Relaxed structures from a DFT study of CH3NCCH adsorbed on Ru(10-11)

They can include metastable forms and reference structures, such as a clean host or a free molecule. Learned potentials proposed many of the starting structures, and made any amorphous part.

A slab (C3H4NRu56), relaxed in rev-vdW-DF2 with the first 28 atoms held:
64
Lattice="9.7555 0 0 -4.8777 9.4871 0 0 0 22.5" pbc="T T F"
Ru 3.493 0 6
Ru 8.371 1.355 6
Ru 3.493 2.711 6
Ru -1.385 4.066 6
Ru 3.493 5.421 6
Ru -1.385 6.777 6
Ru 3.493 8.132 6
Ru 0.866 0 6.343
Ru 5.743 1.355 6.343
Ru 0.866 2.711 6.343
Ru 5.744 4.066 6.343
Ru 0.866 5.421 6.343
Ru 5.744 6.777 6.343
Ru 0.866 8.132 6.343
Ru 7.241 0 8.058
Ru 2.363 1.355 8.058
Ru 7.241 2.711 8.058
Ru 2.363 4.066 8.058
Ru -2.515 5.421 8.058
Ru 2.363 6.777 8.058
Ru -2.515 8.132 8.058
Ru 4.614 0 8.401
Ru -0.264 1.355 8.401
Ru 4.614 2.711 8.401
Ru -0.264 4.066 8.401
Ru 4.614 5.421 8.401
Ru -0.264 6.777 8.401
Ru 4.614 8.132 8.401
Ru 1.234 5.44 10.128
Ru 6.091 6.776 10.149
Ru 1.217 8.145 10.149
Ru -3.641 9.479 10.125
Ru 6.111 1.367 10.162
Ru 1.24 2.715 10.159
Ru 6.111 4.064 10.163
Ru 8.366 0.019 10.495
Ru 3.471 1.345 10.471
Ru 8.348 2.713 10.478
Ru 3.47 4.082 10.473
Ru -1.392 5.412 10.493
Ru 3.468 6.787 10.487
Ru -1.408 8.129 10.484
Ru 5.018 0.015 12.137
Ru 4.961 2.713 12.125
Ru 5.014 5.416 12.137
Ru 0.131 6.792 12.14
Ru 5.007 8.131 12.139
Ru 0.148 1.33 12.198
Ru 0.15 4.106 12.194
Ru 2.365 5.482 12.426
Ru -2.544 6.776 12.42
Ru 2.334 8.142 12.424
Ru -2.514 9.443 12.422
Ru 7.205 1.293 12.516
Ru 2.376 2.715 12.496
Ru 7.206 4.145 12.517
C -0.557 2.708 13.537
N 7.877 2.72 13.925
C 0.786 2.768 13.926
H 1.148 2.81 14.964
H 6.437 2.738 15.447
C 7.529 2.736 15.351
H 7.941 1.841 15.845
H -1.813 3.64 15.826

A slab (C3H4NRu56), relaxed in rev-vdW-DF2 with the first 28 atoms held:
64
Lattice="9.7555 0 0 -4.8777 9.4871 0 0 0 22.5" pbc="T T F"
Ru 3.493 0 6
Ru 8.371 1.355 6
Ru 3.493 2.711 6
Ru -1.385 4.066 6
Ru 3.493 5.421 6
Ru -1.385 6.777 6
Ru 3.493 8.132 6
Ru 0.866 0 6.343
Ru 5.743 1.355 6.343
Ru 0.866 2.711 6.343
Ru 5.744 4.066 6.343
Ru 0.866 5.421 6.343
Ru 5.744 6.777 6.343
Ru 0.866 8.132 6.343
Ru 7.241 0 8.058
Ru 2.363 1.355 8.058
Ru 7.241 2.711 8.058
Ru 2.363 4.066 8.058
Ru -2.515 5.421 8.058
Ru 2.363 6.777 8.058
Ru -2.515 8.132 8.058
Ru 4.614 0 8.401
Ru -0.264 1.355 8.401
Ru 4.614 2.711 8.401
Ru -0.264 4.066 8.401
Ru 4.614 5.421 8.401
Ru -0.264 6.777 8.401
Ru 4.614 8.132 8.401
Ru 1.25 5.444 10.101
Ru -3.641 9.479 10.13
Ru 6.105 1.368 10.162
Ru 1.242 2.725 10.165
Ru 6.111 4.062 10.168
Ru 6.093 6.779 10.152
Ru 1.214 8.145 10.151
Ru 8.357 0.016 10.487
Ru 3.462 1.354 10.482
Ru 8.343 2.713 10.476
Ru 3.476 4.086 10.461
Ru -1.401 5.417 10.484
Ru 3.472 6.791 10.489
Ru -1.406 8.135 10.489
Ru 5.032 0.022 12.141
Ru 4.96 2.72 12.127
Ru 5.006 5.407 12.14
Ru 0.13 6.791 12.137
Ru 5.004 8.127 12.139
Ru 0.159 1.322 12.156
Ru 0.109 4.109 12.168
Ru 2.331 5.449 12.413
Ru -2.541 6.767 12.424
Ru 2.338 8.134 12.427
Ru -2.502 9.424 12.428
Ru 7.235 1.312 12.519
Ru 2.349 2.721 12.542
Ru 7.219 4.124 12.537
C -0.411 2.764 13.589
N 7.993 2.716 13.924
C 0.849 2.263 13.976
H 1.115 1.849 14.958
C 7.615 2.669 15.345
H 6.524 2.601 15.422
H 8.073 1.787 15.822
H -1.79 3.581 15.854

A slab (C3H4NRu56), relaxed in rev-vdW-DF2 with the first 28 atoms held:
64
Lattice="9.7555 0 0 -4.8777 9.4871 0 0 0 22.5" pbc="T T F"
Ru 3.493 0 6
Ru 8.371 1.355 6
Ru 3.493 2.711 6
Ru -1.385 4.066 6
Ru 3.493 5.421 6
Ru -1.385 6.777 6
Ru 3.493 8.132 6
Ru 0.866 0 6.343
Ru 5.743 1.355 6.343
Ru 0.866 2.711 6.343
Ru 5.744 4.066 6.343
Ru 0.866 5.421 6.343
Ru 5.744 6.777 6.343
Ru 0.866 8.132 6.343
Ru 7.241 0 8.058
Ru 2.363 1.355 8.058
Ru 7.241 2.711 8.058
Ru 2.363 4.066 8.058
Ru -2.515 5.421 8.058
Ru 2.363 6.777 8.058
Ru -2.515 8.132 8.058
Ru 4.614 0 8.401
Ru -0.264 1.355 8.401
Ru 4.614 2.711 8.401
Ru -0.264 4.066 8.401
Ru 4.614 5.421 8.401
Ru -0.264 6.777 8.401
Ru 4.614 8.132 8.401
Ru 6.113 1.349 10.134
Ru 1.219 2.726 10.149
Ru 1.223 5.413 10.149
Ru 6.13 6.801 10.103
Ru 1.215 0.013 10.151
Ru 6.112 4.08 10.159
Ru 1.212 8.132 10.153
Ru 8.348 0 10.482
Ru 3.487 1.379 10.502
Ru 8.336 2.715 10.487
Ru 3.463 4.064 10.484
Ru -1.413 5.432 10.478
Ru 3.463 6.772 10.479
Ru -1.403 8.146 10.493
Ru 0.164 1.382 12.138
Ru 0.093 4.074 12.13
Ru 4.999 5.471 12.142
Ru 0.133 6.763 12.143
Ru 5.014 8.146 12.136
Ru 0.129 9.473 12.139
Ru 5.053 2.665 12.162
Ru 2.34 0.001 12.431
Ru 7.273 1.273 12.422
Ru -2.542 6.803 12.419
Ru 2.345 8.12 12.426
Ru 2.362 2.684 12.527
Ru 7.229 4.065 12.544
Ru 2.336 5.468 12.526
C 4.578 4.166 13.617
C 3.176 4.101 13.895
N 5.725 3.522 14.007
H 2.768 4.065 14.918
H 6.665 2.107 15.249
C 5.843 2.834 15.296
H 4.904 2.312 15.536
H 6.066 3.575 16.081
